Relaxed structures from a DFT study of SiI3OC(CH3)(CHC(CH3)(O)) adsorbed on Ru/Si-terminated CsCl-type RuSi(110)

They can include metastable forms and reference structures, such as a clean host or a free molecule. Learned potentials proposed many of the starting structures, and made any amorphous part.

A slab (C5H7I3O2Ru56Si57), relaxed in rev-vdW-DF2 with the first 56 atoms held:
130
Lattice="14.3579 0 0 -4.786 11.8446 0 0 0 25" pbc="T T F"
Si 3.59 0 6
Si 10.768 0 6
Ru 1.196 0.846 6
Ru 8.375 0.846 6
Si 5.982 1.692 6
Si 13.161 1.692 6
Ru 3.59 2.538 6
Ru 10.768 2.538 6
Si 1.196 3.384 6
Si 8.375 3.384 6
Ru -1.196 4.23 6
Ru 5.982 4.23 6
Si 3.59 5.076 6
Si 10.768 5.076 6
Ru 1.196 5.922 6
Ru 8.375 5.922 6
Si -1.196 6.768 6
Si 5.982 6.768 6
Ru 3.59 7.614 6
Ru 10.768 7.614 6
Si 1.197 8.46 6
Si 8.375 8.46 6
Ru -1.196 9.306 6
Ru 5.982 9.306 6
Si -3.59 10.152 6
Si 3.59 10.152 6
Ru 1.197 10.999 6
Ru 8.375 10.999 6
Si 0 0 8.072
Si 7.179 0 8.072
Ru 4.786 0.846 8.072
Ru 11.965 0.846 8.072
Si 2.393 1.692 8.072
Si 9.572 1.692 8.072
Ru 0 2.538 8.072
Ru 7.179 2.538 8.072
Si 4.786 3.384 8.072
Si 11.965 3.384 8.072
Ru 2.393 4.23 8.072
Ru 9.572 4.23 8.072
Si 0 5.076 8.072
Si 7.179 5.076 8.072
Ru -2.393 5.922 8.072
Ru 4.786 5.922 8.072
Si 2.393 6.768 8.072
Si 9.572 6.768 8.072
Ru 0 7.614 8.072
Ru 7.179 7.614 8.072
Si -2.393 8.46 8.072
Si 4.786 8.46 8.072
Ru 2.393 9.306 8.072
Ru 9.572 9.306 8.072
Si 0 10.152 8.072
Si 7.179 10.152 8.072
Ru -2.393 10.999 8.072
Ru 4.786 10.999 8.072
Ru 8.362 0.842 10.082
Ru 1.194 0.858 10.137
Ru 3.573 2.538 10.092
Ru 10.778 2.489 10.105
Ru -1.159 4.216 10.069
Ru 5.98 4.223 10.083
Ru 1.219 5.927 10.08
Ru 8.384 5.926 10.078
Ru 3.61 7.626 10.085
Ru 10.739 7.666 10.109
Ru -1.206 9.323 10.105
Ru 6.002 9.322 10.082
Ru 1.193 10.998 10.085
Ru 8.377 11.01 10.132
Si 3.597 0.012 10.185
Si 5.982 1.7 10.182
Si 1.194 3.406 10.197
Si 8.37 3.383 10.175
Si 3.587 5.075 10.183
Si 10.781 5.051 10.181
Si -1.185 6.756 10.16
Si 5.981 6.76 10.174
Si 1.21 8.444 10.18
Si 8.365 8.456 10.203
Si -3.583 10.146 10.218
Si 3.584 10.143 10.168
Si 5.964 11.831 10.198
Si 13.121 1.709 10.273
Ru 4.8 0.87 12.12
Ru 7.185 2.541 12.128
Ru 2.384 4.245 12.135
Ru 9.557 4.226 12.102
Ru -2.387 5.944 12.089
Ru 4.784 5.912 12.118
Ru 0.003 7.581 12.11
Ru 7.145 7.596 12.12
Ru 2.402 9.298 12.119
Ru 4.729 10.974 12.115
Si -4.761 11.811 12.138
Si 2.383 1.738 12.22
Si 9.563 1.669 12.187
Si 9.557 6.722 12.218
Si -2.381 8.429 12.248
Ru 9.553 9.292 12.237
Si 0.069 10.105 12.166
Si 7.094 10.133 12.224
Ru -2.345 11.002 12.194
Si 7.162 0.01 12.302
Ru 11.98 0.796 12.288
Ru -0.085 2.515 12.275
Si 4.809 3.401 12.307
Si -0.051 5.043 12.309
Si 7.164 5.061 12.332
Si 2.406 6.784 12.298
Si 4.766 8.427 12.347
Si 11.978 3.559 12.649
O 11.46 3.286 14.316
C -0.362 1.912 14.384
C 12.648 1.233 14.457
C 11.466 1.968 14.612
O 0.63 0.879 14.7
H 12.633 0.243 14.93
I -1.515 11.023 14.923
H 9.346 1.854 15.004
I 9.202 9.351 14.994
H -0.773 3.891 15.21
H 0.92 3.355 15.344
C 10.299 1.49 15.415
C -0.126 3.027 15.399
H 10.278 0.395 15.488
Si -3.869 11.461 15.675
H 10.398 1.915 16.43
H -0.331 2.661 16.423
I -4.166 11.802 18.102

A slab (C5H7I3O2Ru56Si57), relaxed in rev-vdW-DF2 with the first 56 atoms held:
130
Lattice="14.3579 0 0 -4.786 11.8446 0 0 0 25" pbc="T T F"
Si 3.59 0 6
Si 10.768 0 6
Ru 1.196 0.846 6
Ru 8.375 0.846 6
Si 5.982 1.692 6
Si 13.161 1.692 6
Ru 3.59 2.538 6
Ru 10.768 2.538 6
Si 1.196 3.384 6
Si 8.375 3.384 6
Ru -1.196 4.23 6
Ru 5.982 4.23 6
Si 3.59 5.076 6
Si 10.768 5.076 6
Ru 1.196 5.922 6
Ru 8.375 5.922 6
Si -1.196 6.768 6
Si 5.982 6.768 6
Ru 3.59 7.614 6
Ru 10.768 7.614 6
Si 1.197 8.46 6
Si 8.375 8.46 6
Ru -1.196 9.306 6
Ru 5.982 9.306 6
Si -3.59 10.152 6
Si 3.59 10.152 6
Ru 1.197 10.999 6
Ru 8.375 10.999 6
Si 0 0 8.072
Si 7.179 0 8.072
Ru 4.786 0.846 8.072
Ru 11.965 0.846 8.072
Si 2.393 1.692 8.072
Si 9.572 1.692 8.072
Ru 0 2.538 8.072
Ru 7.179 2.538 8.072
Si 4.786 3.384 8.072
Si 11.965 3.384 8.072
Ru 2.393 4.23 8.072
Ru 9.572 4.23 8.072
Si 0 5.076 8.072
Si 7.179 5.076 8.072
Ru -2.393 5.922 8.072
Ru 4.786 5.922 8.072
Si 2.393 6.768 8.072
Si 9.572 6.768 8.072
Ru 0 7.614 8.072
Ru 7.179 7.614 8.072
Si -2.393 8.46 8.072
Si 4.786 8.46 8.072
Ru 2.393 9.306 8.072
Ru 9.572 9.306 8.072
Si 0 10.152 8.072
Si 7.179 10.152 8.072
Ru -2.393 10.999 8.072
Ru 4.786 10.999 8.072
Ru 1.203 0.845 10.079
Ru 8.378 0.841 10.074
Ru 10.774 2.547 10.075
Ru 3.569 2.568 10.095
Ru -1.186 4.247 10.073
Ru 5.96 4.274 10.113
Ru 8.34 5.962 10.123
Ru 3.603 7.627 10.103
Ru 10.767 7.603 10.088
Ru -1.196 9.311 10.078
Ru 6.012 9.274 10.111
Ru 1.22 10.962 10.102
Ru 8.373 10.998 10.082
Si 10.774 0.016 10.177
Si 5.983 1.683 10.168
Si 13.155 1.689 10.167
Si 1.189 3.36 10.194
Si 8.378 3.387 10.174
Si 10.766 5.075 10.183
Ru 1.246 5.896 10.165
Si -1.205 6.772 10.179
Si 5.982 6.771 10.233
Si 1.194 8.444 10.204
Si 8.386 8.463 10.2
Si -3.583 10.151 10.175
Si 3.6 10.156 10.182
Si -1.206 11.839 10.175
Si 3.569 5.073 10.264
Ru 4.773 0.824 12.099
Ru 11.966 0.872 12.12
Ru -0.041 2.509 12.104
Ru 7.192 2.538 12.101
Ru 9.563 4.227 12.114
Ru 11.966 5.902 12.129
Ru -0.054 7.644 12.117
Si 4.782 8.425 12.141
Ru 9.596 9.323 12.116
Ru -2.405 11.002 12.125
Ru 4.823 11.006 12.102
Si 7.17 0.059 12.201
Si 4.813 3.315 12.156
Si -0.041 5.015 12.163
Ru 7.202 7.63 12.243
Ru 2.415 9.347 12.201
Si 7.222 10.23 12.219
Si 2.361 1.652 12.299
Si 9.593 1.7 12.323
Si 11.933 3.382 12.327
Ru 2.436 4.145 12.288
Si 7.178 5.072 12.257
Ru 4.706 5.902 12.279
Si 9.606 6.76 12.256
Si -2.411 8.457 12.332
Si -0.043 10.148 12.268
Si 9.559 11.836 12.347
Si 2.376 6.857 12.481
O 1.788 6.594 14.124
C 3.087 4.6 14.415
C 4.393 5.359 14.413
C 1.848 5.27 14.451
H 5.6 3.548 14.654
H 3.1 3.633 14.932
H -0.263 5.131 14.927
I 3.051 9.703 14.88
I 7.213 8.108 15
C 5.468 4.535 15.121
H 6.445 5.04 15.103
C 0.712 4.791 15.305
O 4.173 6.497 15.335
H 0.709 3.697 15.392
Si 4.76 7.932 15.711
H 5.173 4.381 16.175
H 0.849 5.23 16.309
I 4.752 8.25 18.154

A slab (C5H7I3O2Ru56Si57), relaxed in rev-vdW-DF2 with the first 56 atoms held:
130
Lattice="14.3579 0 0 -4.786 11.8446 0 0 0 25" pbc="T T F"
Si 3.59 0 6
Si 10.768 0 6
Ru 1.196 0.846 6
Ru 8.375 0.846 6
Si 5.982 1.692 6
Si 13.161 1.692 6
Ru 3.59 2.538 6
Ru 10.768 2.538 6
Si 1.196 3.384 6
Si 8.375 3.384 6
Ru -1.196 4.23 6
Ru 5.982 4.23 6
Si 3.59 5.076 6
Si 10.768 5.076 6
Ru 1.196 5.922 6
Ru 8.375 5.922 6
Si -1.196 6.768 6
Si 5.982 6.768 6
Ru 3.59 7.614 6
Ru 10.768 7.614 6
Si 1.197 8.46 6
Si 8.375 8.46 6
Ru -1.196 9.306 6
Ru 5.982 9.306 6
Si -3.59 10.152 6
Si 3.59 10.152 6
Ru 1.197 10.999 6
Ru 8.375 10.999 6
Si 0 0 8.072
Si 7.179 0 8.072
Ru 4.786 0.846 8.072
Ru 11.965 0.846 8.072
Si 2.393 1.692 8.072
Si 9.572 1.692 8.072
Ru 0 2.538 8.072
Ru 7.179 2.538 8.072
Si 4.786 3.384 8.072
Si 11.965 3.384 8.072
Ru 2.393 4.23 8.072
Ru 9.572 4.23 8.072
Si 0 5.076 8.072
Si 7.179 5.076 8.072
Ru -2.393 5.922 8.072
Ru 4.786 5.922 8.072
Si 2.393 6.768 8.072
Si 9.572 6.768 8.072
Ru 0 7.614 8.072
Ru 7.179 7.614 8.072
Si -2.393 8.46 8.072
Si 4.786 8.46 8.072
Ru 2.393 9.306 8.072
Ru 9.572 9.306 8.072
Si 0 10.152 8.072
Si 7.179 10.152 8.072
Ru -2.393 10.999 8.072
Ru 4.786 10.999 8.072
Ru 1.179 0.878 10.116
Ru 8.382 0.851 10.079
Ru 10.786 2.54 10.084
Ru 3.565 2.572 10.117
Ru 5.98 4.237 10.086
Ru 1.195 5.913 10.126
Ru 8.389 5.926 10.089
Ru 3.57 7.615 10.082
Ru 10.81 7.558 10.143
Ru -1.174 9.275 10.105
Ru 5.979 9.295 10.078
Ru 1.185 11.004 10.076
Ru 8.377 10.999 10.071
Si 3.597 0.007 10.18
Si 5.991 1.694 10.183
Si 13.151 1.676 10.193
Si 1.2 3.381 10.228
Si 8.377 3.382 10.164
Ru -1.217 4.258 10.164
Si 3.595 5.084 10.2
Si 10.759 5.075 10.223
Si -1.183 6.77 10.233
Si 5.984 6.771 10.177
Si 1.202 8.469 10.202
Si 8.358 8.456 10.179
Si -3.593 10.154 10.171
Si 3.59 10.159 10.17
Si 5.974 11.836 10.175
Ru 11.94 0.803 12.117
Ru 4.8 0.863 12.12
Ru 7.203 2.548 12.114
Ru 9.539 4.197 12.126
Ru 4.797 5.955 12.125
Ru 7.168 7.603 12.126
Ru 9.543 9.293 12.102
Ru 2.406 9.365 12.118
Ru -2.377 10.989 12.105
Ru 4.782 10.985 12.115
Si 2.422 1.666 12.246
Ru -0.042 2.525 12.213
Si 4.85 3.398 12.238
Si 11.906 3.355 12.176
Ru 2.42 4.231 12.231
Si 0.019 5.063 12.182
Si 9.527 6.739 12.241
Si 2.455 6.847 12.206
Ru 0.039 7.567 12.212
Si -2.437 8.501 12.168
Si 0.029 10.208 12.233
Si 9.571 11.766 12.192
Si 7.215 0.044 12.317
Si 7.158 5.072 12.344
Si 7.137 10.118 12.313
Si 9.542 1.643 12.355
Ru -2.372 5.947 12.417
Si 4.803 8.481 12.356
O -0.287 7.968 14.335
C -2.06 5.404 14.528
C -2.401 6.82 14.454
H 10.956 7.057 14.832
I -0.254 1.832 14.922
O -0.694 5.183 14.896
C -1.367 7.761 14.925
H 11.505 3.434 15.027
I 2.598 4.694 14.993
H 10.302 4.735 14.973
C 11.337 4.495 15.258
Si 0.235 4.162 15.758
H -2.507 9.114 16.098
C -1.625 8.463 16.224
H 11.449 4.634 16.349
H -0.759 9.07 16.509
H -1.868 7.739 17.018
I -0.055 4.458 18.205
